Relaxed structures from a DFT study of the intrinsic stacking fault on (111) in a random zinc-blende ZnSe0.5Te0.5 alloy

They can include metastable forms and reference structures, such as a clean host or a free molecule. Learned potentials proposed many of the starting structures, and made any amorphous part.

The alloy (36 Se, 36 Te and 72 Zn atoms), relaxed in r2SCAN:
144
Lattice="12.5 -7.2169 0 0 14.4337 0 2.0833 1.2028 20.4401" pbc="T T T"
Zn 8.442 -2.371 0.318
Zn 10.328 1.145 0.343
Zn 6.277 1.228 0.319
Zn 8.178 4.89 0.314
Zn 10.261 8.463 0.312
Zn 12.497 -2.581 0.439
Zn 12.507 4.845 0.427
Zn 4.23 -2.248 0.54
Zn 2.181 1.27 0.475
Zn 4.142 4.683 0.457
Zn 2.094 8.411 0.547
Zn 6.331 8.355 0.532
Se 12.566 -2.445 2.909
Te 8.234 4.859 2.932
Te 10.374 8.468 2.925
Te 8.314 -2.449 2.962
Se 2.136 1.241 2.968
Te 6.187 1.196 2.956
Te 10.492 1.164 2.969
Se 4.123 4.814 2.951
Te 12.601 4.816 3.046
Se 2.14 8.395 2.995
Se 6.191 8.393 3.017
Se 4.177 12.039 3.008
Zn 12.594 -4.778 3.711
Zn 2.088 6.008 3.673
Zn 4.157 9.641 3.721
Zn 10.531 -1.328 3.796
Zn 8.342 2.397 3.823
Zn 4.08 2.503 3.845
Zn 10.403 6.024 3.812
Zn 6.17 -1.259 3.92
Zn 12.656 2.327 3.925
Zn 6.093 6.057 3.875
Zn 8.2 9.545 3.938
Zn 2.237 13.335 3.872
Te 12.508 -4.855 6.339
Se 4.181 2.403 6.326
Te 2.129 6.03 6.319
Se 6.204 -1.234 6.411
Te 10.37 -1.227 6.418
Te 8.305 2.419 6.436
Se 12.559 2.407 6.414
Se 6.221 6.018 6.367
Te 10.393 6.036 6.428
Se 8.266 9.619 6.425
Te 4.171 9.661 6.369
Se 2.187 13.252 6.362
Zn 12.641 4.803 7.109
Zn 12.54 -2.421 7.249
Zn 6.135 1.118 7.161
Zn 2.198 1.168 7.153
Zn 4.258 4.745 7.191
Zn 6.292 8.348 7.21
Zn 8.186 -2.472 7.295
Zn 10.519 1.269 7.282
Zn 8.203 4.885 7.318
Zn 2.044 8.459 7.337
Zn 10.301 8.512 7.315
Zn 4.181 12.112 7.307
Te 12.498 4.784 9.729
Se 8.278 -2.435 9.795
Te 6.245 1.144 9.799
Te 2.095 1.188 9.778
Se 10.418 1.207 9.752
Te 4.221 4.838 9.835
Se 8.334 4.858 9.801
Se 2.086 8.434 9.826
Te 6.287 8.434 9.844
Se 10.347 8.483 9.806
Se 4.196 11.976 9.806
Te 12.484 -2.355 9.852
Zn 10.253 -1.144 10.539
Zn 8.427 2.476 10.5
Zn 10.347 6.109 10.539
Zn 12.398 -4.867 10.639
Zn 12.483 2.287 10.556
Zn 2.184 13.147 10.605
Zn 6.239 -1.344 10.691
Zn 4.09 9.645 10.673
Zn 4.168 2.414 10.81
Zn 6.373 5.989 10.796
Zn 2.118 6.129 10.755
Zn 8.405 9.706 10.75
Te 8.255 2.421 13.125
Se 6.226 -1.283 13.17
Te 10.348 -1.253 13.172
Te 12.548 2.353 13.164
Se 2.177 6.031 13.237
Te 10.362 6.073 13.181
Se 4.24 9.57 13.168
Se 8.281 9.624 13.245
Te 2.158 13.235 13.212
Te 12.511 -4.778 13.266
Se 4.17 2.469 13.263
Se 6.227 6.073 13.263
Zn 12.578 -0.122 14.005
Zn 8.19 -0.045 14.014
Zn 4.315 0.086 13.972
Zn 10.399 3.592 14.038
Zn 6.157 3.723 14.019
Zn 2.254 10.74 13.986
Zn 6.235 10.805 14.019
Zn 2.173 3.699 14.114
Zn 4.181 7.236 14.057
Zn 8.221 7.283 14.114
Zn 10.29 -3.693 14.158
Zn 12.513 7.212 14.176
Se 6.293 10.733 16.507
Se 10.4 -3.686 16.634
Te 8.295 -0.054 16.641
Te 12.527 -0.086 16.62
Te 4.179 0.02 16.588
Se 2.062 3.652 16.609
Te 10.395 3.677 16.647
Se 4.219 7.179 16.559
Se 8.313 7.284 16.601
Se 12.45 7.305 16.635
Te 2.158 10.8 16.589
Te 6.195 3.676 16.656
Zn 8.32 -2.581 17.391
Zn 2.001 1.285 17.357
Zn 12.559 4.962 17.388
Zn 2.225 8.32 17.415
Zn 6.237 8.399 17.363
Zn 10.354 8.421 17.444
Zn 4.35 11.958 17.405
Zn 12.466 -2.555 17.478
Zn 10.431 1.201 17.541
Zn 4.04 4.867 17.538
Zn 8.284 4.989 17.528
Zn 6.235 1.233 17.638
Se 10.363 8.429 19.938
Te 8.356 -2.424 20.019
Se 12.504 -2.431 19.963
Se 10.386 1.195 20.004
Te 2.083 1.295 19.987
Se 4.162 4.786 20.041
Se 8.278 4.812 20
Te 12.444 4.848 19.992
Te 2.099 8.328 20.027
Te 6.274 8.358 20.013
Te 4.252 12.054 20.032
Se 6.277 1.271 20.093

The alloy (36 Se, 36 Te and 72 Zn atoms), relaxed in r2SCAN:
144
Lattice="12.5 -7.2169 0 0 14.4337 0 -2.0833 1.2028 20.4404" pbc="T T T"
Zn 8.441 -2.37 0.33
Zn 6.268 1.233 0.319
Zn 10.332 1.15 0.327
Zn 8.173 4.891 0.338
Zn 10.262 8.462 0.316
Zn -0.002 4.639 0.419
Zn 0.017 12.06 0.402
Zn 4.221 -2.245 0.542
Zn 2.188 1.268 0.486
Zn 4.141 4.677 0.465
Zn 6.327 8.348 0.512
Zn 2.088 8.411 0.566
Te 10.379 -5.97 2.928
Se 0.076 4.774 2.884
Se 4.168 -2.387 3.011
Te 8.317 -2.442 2.975
Se 2.153 1.236 2.984
Te 6.174 1.206 2.956
Te 10.504 1.169 2.95
Se 4.125 4.802 2.962
Te 8.229 4.857 2.959
Se 2.136 8.396 3.016
Se 6.185 8.384 2.993
Te 0.121 12.027 3.018
Zn 0.11 2.446 3.684
Zn 2.094 5.997 3.674
Zn 4.171 9.646 3.706
Zn 10.556 -1.319 3.774
Zn 8.346 2.37 3.811
Zn 10.435 6.004 3.79
Zn 6.158 -1.242 3.915
Zn 2.222 -1.105 3.901
Zn 4.083 2.505 3.906
Zn 6.074 6.066 3.893
Zn 8.182 9.534 3.913
Zn 0.146 9.563 3.939
Te 0.032 2.382 6.304
Te 2.121 6.012 6.321
Te 4.188 9.676 6.349
Se 2.144 -1.199 6.402
Se 6.176 -1.206 6.402
Te 10.408 -1.209 6.393
Se 4.173 2.408 6.404
Te 8.32 2.372 6.421
Se 6.18 6.046 6.389
Te 10.441 6.003 6.401
Se 8.233 9.604 6.394
Se 0.033 9.654 6.437
Zn 10.312 -5.924 7.163
Zn 8.199 -2.449 7.156
Zn 2.166 1.145 7.187
Zn 6.15 1.131 7.229
Zn 8.2 4.875 7.152
Zn 2.037 8.472 7.228
Zn 4.158 -2.314 7.301
Zn 10.536 1.258 7.347
Zn 0.032 4.788 7.286
Zn 4.234 4.764 7.284
Zn 6.268 8.374 7.298
Zn 0.134 12 7.292
Se 6.211 1.175 9.715
Te 10.395 -6.001 9.787
Te 8.284 -2.362 9.788
Te 2.109 1.148 9.816
Se 10.442 1.231 9.835
Se 4.209 4.824 9.776
Te 8.285 4.796 9.763
Se 6.2 8.442 9.793
Se 0.058 11.96 9.798
Se 4.136 12.017 9.797
Te 0.05 4.851 9.9
Te 2.117 8.449 9.856
Zn 8.29 2.271 10.503
Zn 4.277 2.467 10.538
Zn 10.52 5.932 10.549
Zn 6.092 -1.145 10.569
Zn 6.166 6.101 10.602
Zn 10.418 -1.085 10.743
Zn -0.066 9.649 10.718
Zn 8.209 9.579 10.658
Zn 4.26 9.705 10.713
Zn 2.092 13.089 10.693
Zn 0.002 2.407 10.8
Zn 2.242 5.987 10.767
Te 8.373 2.345 13.129
Te 6.188 -1.252 13.19
Se 10.495 -1.187 13.229
Te 4.095 2.424 13.15
Te 10.494 6.019 13.174
Se 2.071 6.074 13.246
Te 6.187 6.075 13.224
Se 0.072 9.572 13.195
Se 4.121 9.625 13.224
Se 2.063 13.149 13.171
Te 8.336 -4.767 13.276
Se 0.005 2.462 13.258
Zn 8.412 -0.113 14.017
Zn 4.025 -0.047 14.021
Zn 0.145 0.079 13.967
Zn 10.569 3.529 13.97
Zn 1.988 3.728 14.015
Zn 0.014 7.225 14.042
Zn 2.08 10.802 14.018
Zn 10.509 -3.518 14.109
Zn 6.245 3.586 14.051
Zn 4.045 7.295 14.128
Zn 8.359 7.215 14.166
Zn 6.114 10.741 14.171
Se 0.054 7.174 16.548
Se 2.135 10.73 16.507
Se 10.399 -3.562 16.606
Te 4.131 -0.055 16.647
Te 8.363 -0.081 16.629
Te 0.013 0.017 16.582
Te 10.487 3.588 16.576
Se 4.145 7.289 16.612
Se 8.292 7.309 16.629
Se 6.233 10.747 16.644
Te 2.031 3.677 16.653
Te 6.236 3.674 16.658
Zn 10.341 -5.927 17.357
Zn 10.567 1.108 17.404
Zn 8.394 4.97 17.391
Zn 2.064 8.397 17.367
Zn 6.195 8.418 17.447
Zn 4.154 11.854 17.402
Zn 0.186 11.952 17.392
Zn 8.301 -2.554 17.478
Zn -0.122 4.866 17.539
Zn 4.121 4.99 17.528
Zn 2.068 1.233 17.631
Zn 6.264 1.2 17.553
Se 6.199 8.424 19.94
Te 10.421 -5.916 19.987
Se 8.333 -2.431 19.963
Te 10.435 1.116 20.016
Se 6.215 1.197 20.014
Se -0.002 4.781 20.041
Se 4.111 4.814 20.002
Te 8.273 4.856 19.994
Te 2.095 8.353 20.018
Te 0.09 12.045 20.021
Te 4.186 12.012 20.028
Se 2.108 1.27 20.088

The alloy (36 Se, 36 Te and 72 Zn atoms), relaxed in r2SCAN:
144
Lattice="12.5 -7.2169 0 0 14.4337 0 0 -2.4056 20.4398" pbc="T T T"
Zn 8.441 -2.372 0.326
Zn 6.271 1.228 0.31
Zn 8.174 4.89 0.311
Zn 10.265 8.464 0.329
Zn 10.325 1.144 0.354
Zn -0.001 4.637 0.426
Zn 0.008 12.059 0.402
Zn 4.229 -2.254 0.548
Zn 2.182 1.273 0.47
Zn 4.14 4.682 0.479
Zn 6.332 8.348 0.521
Zn 2.095 8.402 0.551
Te 10.38 -5.96 2.945
Te 6.179 1.205 2.944
Se 0.076 4.773 2.893
Te 8.224 4.864 2.928
Se 4.181 -2.395 3.017
Te 8.315 -2.448 2.971
Te 10.489 1.16 2.981
Se 2.143 1.255 2.962
Se 4.121 4.813 2.982
Se 2.144 8.381 2.999
Se 6.19 8.385 3.004
Te 0.105 12.033 3.015
Zn 0.11 2.455 3.715
Zn 2.079 5.998 3.708
Zn 4.164 9.627 3.715
Zn 10.551 -1.346 3.794
Zn 2.226 -1.085 3.84
Zn 8.327 2.401 3.812
Zn 10.408 6.009 3.791
Zn 8.179 -4.894 3.939
Zn 6.176 -1.236 3.918
Zn 4.087 2.499 3.879
Zn 6.092 6.064 3.898
Zn 0.168 9.553 3.903
Se 2.158 -1.152 6.323
Te 0.042 2.391 6.345
Se 8.226 -4.827 6.424
Te 10.415 -1.255 6.414
Se 6.211 -1.187 6.407
Se 4.189 2.392 6.37
Te 8.288 2.428 6.424
Te 2.103 6.009 6.365
Se 6.218 6.032 6.396
Te 10.396 6.008 6.403
Se 0.087 9.647 6.386
Te 4.177 9.641 6.36
Zn 0.15 12.033 7.127
Zn 10.316 -5.924 7.179
Zn 8.193 -2.459 7.236
Zn 4.155 -2.305 7.174
Zn 2.197 1.162 7.2
Zn 10.536 1.28 7.154
Zn 4.259 4.744 7.203
Zn 6.153 1.148 7.266
Zn 8.204 4.889 7.327
Zn 6.266 8.344 7.311
Zn 2.041 8.454 7.338
Zn 0.04 4.776 7.409
Se 8.286 -2.426 9.719
Te 10.376 -5.94 9.805
Te 4.174 -2.441 9.805
Te 2.137 1.236 9.842
Se 6.254 1.218 9.766
Te 10.409 1.186 9.763
Te 4.216 4.824 9.84
Se 8.258 4.863 9.814
Se 2.107 8.355 9.827
Se 6.222 8.379 9.805
Te 0.023 12.02 9.761
Se 0.012 4.819 9.875
Zn 10.367 -1.337 10.517
Zn 6.345 -1.135 10.533
Zn 8.244 2.489 10.544
Zn 8.165 -4.751 10.571
Zn 10.316 5.974 10.601
Zn 0.103 9.55 10.615
Zn 2.023 6.027 10.699
Zn 4.168 9.484 10.659
Zn 2.087 -1.187 10.812
Zn 4.304 2.371 10.779
Zn 0.021 2.507 10.759
Zn 6.329 6.09 10.765
Te 10.453 -1.263 13.14
Te 6.175 -1.186 13.147
Te 8.267 -4.86 13.192
Se 0.089 2.413 13.238
Te 8.268 2.461 13.186
Se 2.161 5.959 13.184
Te 10.428 6.052 13.239
Se 4.146 9.544 13.151
Te 0.075 9.63 13.219
Se 2.086 -1.141 13.264
Se 4.147 2.462 13.252
Se 6.198 6.014 13.254
Zn 6.102 -3.656 14.02
Zn 10.498 -3.727 14.011
Zn 8.322 -0.017 14.048
Zn 4.071 0.116 14.019
Zn 0.158 7.127 13.971
Zn 4.155 7.203 14.021
Zn 2.238 10.909 13.971
Zn 0.086 0.084 14.115
Zn 2.098 3.619 14.052
Zn 6.132 3.673 14.122
Zn 10.423 3.611 14.162
Zn 8.212 7.128 14.158
Se 4.213 7.127 16.509
Se 12.479 -7.171 16.609
Te 6.212 -3.661 16.646
Te 10.446 -3.691 16.625
Se 2.135 3.571 16.555
Se 6.231 3.679 16.607
Se 10.367 3.7 16.625
Se 8.32 7.139 16.635
Te 0.072 7.193 16.579
Te 2.097 10.846 16.587
Te 4.111 0.068 16.656
Te 8.312 0.07 16.654
Zn 10.476 1.358 17.384
Zn 0.144 4.717 17.414
Zn 4.152 4.79 17.363
Zn 8.276 4.815 17.446
Zn 12.417 4.896 17.353
Zn 6.24 8.245 17.394
Zn 2.266 8.348 17.4
Zn 10.383 -6.162 17.481
Zn 8.349 -2.406 17.546
Zn 1.959 1.261 17.537
Zn 6.198 1.384 17.53
Zn 4.151 -2.376 17.638
Se 8.286 4.82 19.939
Se 10.419 -6.041 19.966
Se 8.3 -2.415 20.008
Te 0 -2.311 19.983
Se 2.083 1.179 20.039
Se 6.188 1.204 20.002
Te 10.355 1.236 19.989
Te 0.012 4.721 20.025
Te 4.189 4.742 20.014
Te 2.172 8.437 20.029
Te 6.273 8.398 20.022
Se 4.19 -2.344 20.092

The alloy (36 Se, 36 Te and 72 Zn atoms), relaxed in r2SCAN:
144
Lattice="12.5 -7.2169 0 0 14.4337 0 -2.0833 1.2028 20.4394" pbc="T T T"
Zn 8.452 -2.374 0.339
Zn 6.269 1.228 0.312
Zn 8.173 4.884 0.328
Zn 10.259 8.461 0.314
Zn 10.334 1.15 0.36
Zn -0.004 4.641 0.424
Zn 0.012 12.059 0.418
Zn 4.23 -2.24 0.537
Zn 2.19 1.267 0.47
Zn 4.137 4.683 0.465
Zn 6.329 8.349 0.533
Zn 2.097 8.417 0.55
Te 10.369 -5.971 2.927
Te 6.167 1.198 2.948
Se 0.067 4.773 2.892
Te 8.221 4.851 2.948
Se 4.183 -2.374 3.007
Te 8.337 -2.45 2.983
Se 2.149 1.235 2.965
Te 10.503 1.176 2.986
Se 4.112 4.817 2.962
Se 2.145 8.406 3
Se 6.188 8.391 3.015
Te 0.102 12.024 3.034
Zn 0.107 2.432 3.672
Zn 2.076 6.016 3.669
Zn 4.168 9.664 3.698
Zn 10.556 -1.314 3.801
Zn 8.323 2.373 3.811
Zn 10.41 6.009 3.792
Zn 6.196 -1.25 3.912
Zn 2.217 -1.106 3.866
Zn 4.075 2.514 3.87
Zn 6.076 6.061 3.883
Zn 8.189 9.537 3.94
Zn 0.171 9.556 3.948
Te 0.03 2.374 6.286
Se 4.173 2.403 6.35
Te 2.083 6.039 6.308
Te 4.18 9.691 6.336
Se 2.163 -1.212 6.352
Se 6.224 -1.223 6.394
Te 10.435 -1.212 6.42
Te 8.284 2.389 6.414
Se 6.213 6.022 6.37
Te 10.399 6.018 6.396
Se 0.09 9.625 6.44
Se 8.256 9.599 6.42
Zn 4.181 0.006 7.119
Zn 10.337 -3.719 7.196
Zn 0.147 -0.068 7.167
Zn 10.526 3.523 7.179
Zn 2.164 3.576 7.184
Zn 6.138 3.681 7.222
Zn 4.235 7.219 7.186
Zn 8.208 7.248 7.247
Zn 6.306 -3.547 7.277
Zn 8.223 -0.083 7.28
Zn 2.052 10.9 7.31
Zn 0.03 7.316 7.384
Te 4.213 -0.032 9.744
Se 6.264 3.63 9.71
Se 8.246 7.222 9.73
Te 10.353 -3.602 9.825
Se 8.34 -0.05 9.77
Te 10.441 3.554 9.795
Te 2.082 3.676 9.807
Te 4.163 7.272 9.816
Se 2.108 10.814 9.828
Se 6.241 10.808 9.766
Te 0.022 14.411 9.801
Se -0.019 7.279 9.872
Zn 8.221 2.314 10.493
Zn 10.267 6.073 10.548
Zn 6.371 -1.301 10.565
Zn 4.274 2.47 10.576
Zn 6.308 5.953 10.589
Zn 8.192 9.545 10.612
Zn 10.419 -1.09 10.686
Zn 0.123 9.601 10.731
Zn 4.189 9.752 10.699
Zn 2.108 13.113 10.735
Zn -0.007 2.418 10.773
Zn 1.985 6.127 10.755
Te 8.359 2.352 13.128
Te 8.326 -4.797 13.248
Te 6.235 -1.288 13.19
Se 10.506 -1.186 13.195
Te 4.091 2.413 13.185
Se -0.006 2.48 13.24
Te 6.209 6.036 13.222
Se 2.017 6.094 13.239
Te 10.447 6.054 13.176
Se 0.108 9.572 13.212
Se 4.105 9.634 13.218
Se 2.071 13.161 13.208
Zn 10.573 3.543 13.924
Zn 4.063 -0.067 14.021
Zn 8.434 -0.113 14.011
Zn 0.129 0.096 13.95
Zn 1.974 3.739 14.005
Zn 10.488 -3.517 14.09
Zn 6.243 3.568 14.096
Zn -0.007 7.235 14.08
Zn 4.04 7.284 14.071
Zn 2.089 10.813 14.055
Zn 8.335 7.211 14.22
Zn 6.12 10.715 14.173
Te 10.49 3.595 16.546
Se 2.136 10.736 16.533
Se 10.391 -3.562 16.592
Te 4.147 -0.063 16.65
Te 8.371 -0.077 16.625
Te 0.005 0.024 16.569
Te 2.022 3.685 16.644
Se 0.042 7.181 16.572
Se 4.142 7.283 16.575
Se 6.232 10.739 16.644
Te 6.232 3.67 16.69
Se 8.281 7.311 16.664
Zn 10.339 -5.921 17.361
Zn 10.559 1.128 17.416
Zn 8.402 4.961 17.396
Zn 2.073 8.393 17.361
Zn 4.162 11.852 17.415
Zn 0.177 11.963 17.393
Zn 8.3 -2.553 17.471
Zn -0.133 4.866 17.537
Zn 4.11 4.996 17.525
Zn 6.174 8.415 17.453
Zn 2.072 1.233 17.607
Zn 6.274 1.193 17.569
Se 6.192 8.422 19.945
Te 10.42 -5.919 19.99
Te 4.196 -2.423 20.039
Se 8.338 -2.434 19.957
Te 10.434 1.122 20.026
Se 6.225 1.192 20.029
Se -0.005 4.784 20.038
Se 4.105 4.814 20
Te 8.278 4.848 20
Te 2.106 8.355 20.014
Te 0.089 12.056 20.022
Se 2.111 1.27 20.067

The alloy (36 Se, 36 Te and 72 Zn atoms), relaxed in r2SCAN:
144
Lattice="12.5 -7.2169 0 0 14.4337 0 0 -2.4056 20.4398" pbc="T T T"
Zn 8.447 -2.374 0.337
Zn 6.269 1.229 0.316
Zn 8.17 4.89 0.326
Zn 10.259 8.469 0.313
Zn 12.496 -2.575 0.425
Zn 10.331 1.155 0.358
Zn 0.009 12.061 0.416
Zn 4.229 -2.242 0.546
Zn 2.187 1.27 0.469
Zn 4.137 4.686 0.459
Zn 6.329 8.347 0.531
Zn 2.091 8.415 0.553
Te 10.373 -5.964 2.926
Te 6.165 1.194 2.95
Se 0.068 4.772 2.893
Te 8.221 4.855 2.944
Te 8.329 -2.457 2.983
Se 4.18 -2.382 3.013
Se 2.154 1.237 2.963
Te 10.495 1.176 2.986
Se 4.118 4.814 2.958
Se 2.14 8.398 3.002
Se 6.187 8.38 3.014
Te 0.103 12.028 3.033
Zn 0.114 2.433 3.674
Zn 2.082 6.006 3.672
Zn 4.167 9.651 3.7
Zn 10.549 -1.318 3.794
Zn 8.315 2.38 3.807
Zn 10.409 6.015 3.785
Zn 8.185 -4.906 3.943
Zn 6.188 -1.253 3.915
Zn 2.219 -1.102 3.866
Zn 4.08 2.515 3.875
Zn 6.078 6.054 3.892
Zn 0.166 9.558 3.94
Te 0.046 2.373 6.286
Te 2.103 6.02 6.311
Te 4.181 9.676 6.336
Se 8.249 -4.856 6.422
Se 2.169 -1.194 6.353
Se 6.204 -1.217 6.394
Te 10.425 -1.222 6.411
Se 4.184 2.412 6.362
Te 8.261 2.408 6.41
Se 6.215 6.006 6.385
Te 10.391 6.028 6.388
Se 0.085 9.638 6.426
Zn 4.175 0.033 7.147
Zn 10.338 -3.743 7.174
Zn 0.14 -0.071 7.165
Zn 8.209 -0.068 7.243
Zn 10.508 3.532 7.153
Zn 2.177 3.56 7.217
Zn 4.249 7.206 7.209
Zn 6.307 -3.545 7.261
Zn 6.127 3.685 7.293
Zn 8.197 7.225 7.281
Zn 0.045 7.312 7.327
Zn 2.061 10.916 7.282
Se 6.251 -3.609 9.744
Se 8.319 -0.015 9.724
Te 10.367 -3.641 9.795
Te 0.001 -0.038 9.8
Te 4.206 0.017 9.782
Te 2.104 3.643 9.846
Se 6.236 3.635 9.803
Te 10.402 3.563 9.764
Se 8.229 7.176 9.774
Se 0.016 7.272 9.799
Te 4.194 7.252 9.842
Se 2.126 10.851 9.787
Zn 6.371 -1.278 10.534
Zn 10.41 -1.085 10.505
Zn 8.214 2.326 10.537
Zn 8.185 -4.912 10.571
Zn 10.273 6.054 10.599
Zn 0.113 9.62 10.578
Zn 4.193 9.757 10.644
Zn 2.101 -1.287 10.743
Zn 1.998 6.105 10.732
Zn 0.009 2.386 10.793
Zn 4.27 2.483 10.77
Zn 6.306 5.94 10.751
Te 10.477 -1.219 13.136
Se 4.155 9.603 13.147
Te 8.268 -4.899 13.197
Te 6.186 -1.214 13.152
Se 2.092 -1.143 13.218
Te 8.26 2.432 13.187
Se 4.136 2.475 13.25
Se 2.156 5.979 13.213
Te 10.413 6.063 13.242
Te 0.091 9.654 13.196
Se 0.089 2.399 13.265
Se 6.193 5.98 13.251
Zn 10.491 -3.712 13.979
Zn 4.075 0.111 13.988
Zn 0.166 7.165 14.001
Zn 4.165 7.229 13.991
Zn 2.246 10.935 13.983
Zn 6.123 -3.663 14.05
Zn 8.326 -0.032 14.069
Zn 0.09 0.066 14.118
Zn 2.094 3.629 14.066
Zn 10.42 3.605 14.138
Zn 6.13 3.652 14.136
Zn 8.197 7.103 14.184
Se 4.221 7.138 16.493
Se 12.482 -7.181 16.609
Te 10.445 -3.683 16.604
Te 4.11 0.07 16.633
Se 2.133 3.575 16.564
Se 6.229 3.671 16.615
Se 10.364 3.699 16.61
Te 0.075 7.207 16.599
Te 2.095 10.85 16.591
Te 6.223 -3.668 16.668
Te 8.312 0.061 16.67
Se 8.315 7.131 16.651
Zn 10.471 1.366 17.39
Zn 0.139 4.722 17.412
Zn 4.153 4.802 17.357
Zn 12.411 4.889 17.359
Zn 6.239 8.24 17.411
Zn 2.278 8.354 17.402
Zn 10.386 -6.156 17.465
Zn 1.961 1.258 17.533
Zn 6.194 1.375 17.531
Zn 8.276 4.804 17.451
Zn 4.154 -2.369 17.627
Zn 8.358 -2.411 17.567
Se 8.28 4.817 19.942
Te 12.498 -9.528 19.988
Se 10.42 -6.036 19.953
Se 8.305 -2.413 20.027
Se 2.079 1.178 20.036
Se 6.188 1.203 20.002
Te 10.354 1.247 19.995
Te 0.012 4.728 20.025
Te 4.185 4.752 20.011
Te 2.174 8.448 20.03
Te 6.274 8.4 20.038
Se 4.193 -2.337 20.081

The alloy (36 Se, 36 Te and 72 Zn atoms), relaxed in r2SCAN:
144
Lattice="12.5 -7.2169 0 0 14.4337 0 2.0833 1.2028 20.4397" pbc="T T T"
Zn 8.446 -2.375 0.334
Zn 6.267 1.224 0.317
Zn 8.168 4.887 0.321
Zn 10.256 8.464 0.313
Zn 12.492 -2.577 0.425
Zn 10.329 1.15 0.357
Zn 12.502 4.843 0.418
Zn 4.232 -2.242 0.545
Zn 2.186 1.269 0.469
Zn 4.14 4.682 0.464
Zn 6.329 8.345 0.526
Zn 2.095 8.419 0.558
Se 12.567 -2.439 2.892
Te 8.217 4.848 2.94
Te 10.37 8.471 2.926
Te 8.332 -2.456 2.981
Se 2.152 1.24 2.963
Te 6.166 1.188 2.952
Te 10.494 1.176 2.984
Se 4.121 4.815 2.963
Te 12.6 4.816 3.036
Se 2.148 8.407 3.007
Se 6.19 8.38 3.01
Se 4.185 12.052 3.012
Zn 12.611 -4.778 3.671
Zn 2.083 6.012 3.663
Zn 4.18 9.656 3.706
Zn 10.548 -1.315 3.799
Zn 8.314 2.375 3.814
Zn 10.398 6.015 3.78
Zn 6.192 -1.259 3.92
Zn 12.664 2.342 3.934
Zn 4.081 2.513 3.872
Zn 6.083 6.056 3.897
Zn 8.181 9.53 3.944
Zn 2.224 13.334 3.865
Te 12.535 -4.834 6.282
Te 2.1 6.027 6.299
Te 4.206 9.68 6.345
Se 2.182 13.239 6.349
Se 6.212 -1.235 6.403
Te 10.416 -1.223 6.417
Se 4.187 2.406 6.356
Te 8.258 2.394 6.419
Se 12.579 2.411 6.419
Se 6.221 6.015 6.393
Te 10.367 6.026 6.381
Se 8.235 9.583 6.427
Zn 10.506 3.531 7.148
Zn 12.629 7.139 7.109
Zn 10.315 -3.745 7.176
Zn 4.202 0.028 7.152
Zn 2.182 3.566 7.191
Zn 4.244 7.207 7.203
Zn 8.201 -0.081 7.271
Zn 12.537 0.085 7.328
Zn 6.126 3.692 7.282
Zn 8.194 7.251 7.311
Zn 2.064 10.898 7.25
Zn 6.316 10.893 7.33
Te 12.492 7.174 9.73
Se 2.136 10.809 9.745
Te 10.327 -3.64 9.798
Te 4.25 0.012 9.79
Se 8.301 -0.039 9.756
Se 12.501 0.031 9.803
Te 10.408 3.564 9.758
Te 2.113 3.656 9.816
Se 6.236 3.655 9.785
Se 8.229 7.23 9.815
Te 4.181 7.258 9.834
Se 6.276 10.834 9.835
Zn 10.399 -1.098 10.535
Zn 8.208 2.32 10.494
Zn 12.621 2.381 10.558
Zn 10.272 6.066 10.575
Zn 2.101 13.124 10.594
Zn 12.498 -4.827 10.672
Zn 6.374 -1.28 10.69
Zn 4.268 2.492 10.748
Zn 6.302 5.966 10.729
Zn 1.997 6.105 10.747
Zn 4.204 9.753 10.66
Zn 8.202 9.546 10.753
Te 8.22 2.395 13.128
Se 6.258 -1.269 13.175
Te 10.386 -1.247 13.173
Te 12.585 2.372 13.172
Se 4.182 2.487 13.221
Se 2.158 6.027 13.233
Se 6.209 6.061 13.222
Te 10.342 6.07 13.214
Se 4.26 9.598 13.166
Te 2.156 13.245 13.207
Te 12.525 -4.775 13.292
Se 8.24 9.587 13.252
Zn 4.329 0.103 13.941
Zn 8.218 -0.054 14.041
Zn 12.591 -0.103 14.031
Zn 10.39 3.572 14.012
Zn 6.148 3.727 14.029
Zn 4.176 7.244 14.025
Zn 2.279 10.761 14.008
Zn 6.237 10.82 14.04
Zn 10.273 -3.705 14.127
Zn 2.187 3.703 14.123
Zn 8.187 7.26 14.134
Zn 12.509 7.205 14.186
Se 4.218 7.185 16.539
Se 6.298 10.743 16.523
Se 10.395 -3.69 16.615
Te 12.535 -0.076 16.64
Te 4.182 0.029 16.564
Se 2.071 3.656 16.614
Te 10.391 3.667 16.632
Se 8.304 7.28 16.614
Se 12.451 7.305 16.642
Te 2.169 10.812 16.605
Te 8.312 -0.058 16.66
Te 6.193 3.683 16.658
Zn 8.33 -2.584 17.406
Zn 2.007 1.287 17.358
Zn 12.55 4.958 17.384
Zn 2.237 8.328 17.42
Zn 6.228 8.402 17.364
Zn 10.351 8.422 17.44
Zn 4.358 11.976 17.411
Zn 12.462 -2.557 17.465
Zn 4.043 4.879 17.54
Zn 8.288 4.984 17.531
Zn 6.238 1.233 17.621
Zn 10.438 1.206 17.564
Se 10.361 8.424 19.935
Te 8.359 -2.427 20.033
Se 12.5 -2.433 19.954
Se 10.386 1.195 20.024
Te 2.082 1.296 19.988
Se 4.161 4.788 20.041
Se 8.272 4.807 20.002
Te 12.434 4.847 19.991
Te 2.1 8.336 20.032
Te 6.265 8.356 20.016
Te 4.255 12.061 20.037
Se 6.274 1.268 20.077
